Relaxed structures: C2/m TaSb2(10-1) on P63/mmc Ru(0001)

2 cells of TaSb2(10-1) on 11 of Ru(0001), with [010] along [5-4-10]; the film is strained by +4.8% and −3.7% in the plane and −0.2% along its normal. The learned potential PET-MAD placed the film on the substrate, for up to three pairs of terminations. DFT then relaxed up to 6 Å on each side of the interface, with the rest of the substrate held and the rest of the film rigid, and the same atoms of each slab alone.

The interface (66 Ru, 24 Sb and 12 Ta atoms), relaxed in r2SCAN+rVV10:
102
Lattice="-1.3496 7.0126 0 -9.4471 -2.3375 0 0 0 38.4" pbc="T T F"
Ru -9.446 -0.78 7.527
Ru -6.747 -0.78 7.527
Ru -4.048 -0.78 7.527
Ru -8.097 1.557 7.527
Ru -5.398 1.557 7.527
Ru -2.698 1.557 7.527
Ru -9.446 3.895 7.527
Ru -6.747 3.895 7.527
Ru -4.048 3.895 7.527
Ru -1.349 3.895 7.527
Ru -2.698 6.232 7.527
Ru -8.097 -1.558 9.579
Ru -9.447 0.78 9.579
Ru -6.748 0.779 9.579
Ru -4.049 0.78 9.579
Ru -1.349 0.779 9.579
Ru -8.097 3.117 9.579
Ru -5.398 3.117 9.579
Ru -2.699 3.117 9.579
Ru -6.748 5.455 9.579
Ru -4.049 5.455 9.579
Ru -1.349 5.455 9.579
Ru -9.448 -0.78 11.731
Ru -6.749 -0.78 11.731
Ru -4.049 -0.78 11.731
Ru -8.098 1.557 11.731
Ru -5.399 1.557 11.731
Ru -2.7 1.557 11.731
Ru -9.448 3.895 11.731
Ru -6.749 3.895 11.731
Ru -4.049 3.895 11.731
Ru -1.35 3.895 11.731
Ru -2.7 6.232 11.731
Ru -8.107 -1.561 13.896
Ru -9.459 0.77 13.876
Ru -6.75 0.772 13.882
Ru -4.049 0.789 13.861
Ru -1.35 0.783 13.882
Ru -8.104 3.119 13.884
Ru -5.41 3.114 13.853
Ru -2.689 3.117 13.879
Ru -1.347 5.441 13.89
Ru -6.765 5.452 13.856
Ru -4.053 5.458 13.872
Ru -4.105 -0.757 15.944
Ru -9.425 -0.775 16.043
Ru -6.755 -0.798 16.019
Ru -8.102 1.54 15.992
Ru -5.395 1.573 15.991
Ru -2.705 1.556 16.007
Ru -9.455 3.898 16.028
Ru -6.734 3.903 15.988
Ru -4.061 3.873 15.974
Ru -1.338 3.896 16.03
Ru -2.678 6.24 15.998
Ru -4.116 5.458 17.916
Ru -6.738 0.776 18.05
Ru -8.041 3.101 18.011
Ru -5.413 3.12 18.045
Ru -6.729 5.458 18.045
Ru -4.108 0.749 18.056
Ru -1.297 0.75 18.06
Ru -9.438 0.802 18.107
Ru -2.713 3.163 18.064
Ru -8.109 -1.576 18.209
Ru -1.361 5.469 18.151
Sb -2.664 1.5 20.15
Sb -3.201 5.036 20.195
Sb -8.003 0.144 20.343
Sb -8.714 3.617 20.428
Ta -0.267 0.254 21.093
Ta -0.953 3.713 21.144
Ta -3.323 -0.476 21.982
Ta -3.949 3.067 22.013
Sb -6.492 4.301 22.233
Sb -5.804 0.822 22.267
Sb -1.75 1.722 23.171
Sb -2.429 5.263 23.188
Sb -8.268 -1.689 23.746
Sb -8.957 1.805 23.752
Sb -4.327 -0.757 24.563
Sb -4.997 2.749 24.57
Ta -7.446 4.02 25.045
Ta -6.776 0.519 25.053
Ta -9.812 -0.215 25.725
Ta -10.487 3.292 25.725
Sb -2.127 -0.093 26.296
Sb -2.802 3.413 26.296
Sb -7.657 -1.526 27.024
Sb -8.332 1.98 27.024
Sb -5.311 0.91 27.592
Sb -5.986 4.416 27.592
Sb -1.303 1.87 28.631
Sb -1.978 5.376 28.631
Ta -3.225 -0.411 28.905
Ta -3.9 3.096 28.905
Ta -6.189 -1.125 29.455
Ta -6.864 2.382 29.455
Sb -8.493 0.207 30.381
Sb -9.168 3.714 30.381
Sb -4.692 1.073 30.905
Sb -5.367 4.58 30.905

The strained slab of C2/m TaSb2(10-1) alone (24 Sb and 12 Ta atoms), relaxed in r2SCAN+rVV10:
36
Lattice="-1.3496 7.0126 0 -9.4471 -2.3375 0 0 0 25.6" pbc="T T F"
Sb -2.504 1.596 7.36
Sb -3.179 5.102 7.36
Sb -8.166 0.114 7.871
Sb -8.841 3.62 7.871
Ta -0.327 0.268 8.708
Ta -1.002 3.775 8.708
Ta -3.323 -0.435 9.268
Ta -3.998 3.071 9.268
Sb -5.886 0.797 9.579
Sb -6.561 4.303 9.579
Sb -1.858 1.751 10.592
Sb -2.533 5.258 10.592
Sb -8.33 -1.68 11.193
Sb -9.005 1.826 11.193
Sb -4.343 -0.73 11.91
Sb -5.018 2.776 11.91
Ta -6.794 0.537 12.432
Ta -7.468 4.044 12.432
Ta -0.421 2.135 13.126
Ta -1.096 5.641 13.126
Sb -2.184 -0.081 13.697
Sb -2.859 3.425 13.697
Sb -7.713 -1.514 14.425
Sb -8.388 1.992 14.425
Sb -5.367 0.922 14.993
Sb -6.042 4.428 14.993
Sb -1.359 1.882 16.032
Sb -2.034 5.388 16.032
Ta -3.281 -0.399 16.306
Ta -3.956 3.108 16.306
Ta -6.245 -1.113 16.856
Ta -6.92 2.394 16.856
Sb -8.549 0.22 17.782
Sb -9.224 3.726 17.782
Sb -4.749 1.085 18.307
Sb -5.423 4.591 18.307
